Relaxed crystal structures

BiAuO2 (C2/c), relaxed in HSE06:
{"group": "C2/c", "cell": {"a": 12.322, "b": 4.616, "c": 5.977, "beta": 106.35}, "sites": [["Bi", "4e", 0, 0.2026, 0.25], ["Au", "4c", 0.25, 0.25, 0], ["O", "8f", 0.095, 1.1062, -0.0187]]}

BiInTe (P21/m), relaxed in HSE06:
{"group": "P2_1/m", "cell": {"a": 9.226, "b": 4.385, "c": 5.462, "beta": 104.57}, "sites": [["Bi", "2e", 0.4367, 0.25, 0.8113], ["In", "2e", 0.1725, 0.25, 0.0044], ["Te", "2e", 0.8709, 0.25, 0.6792]]}
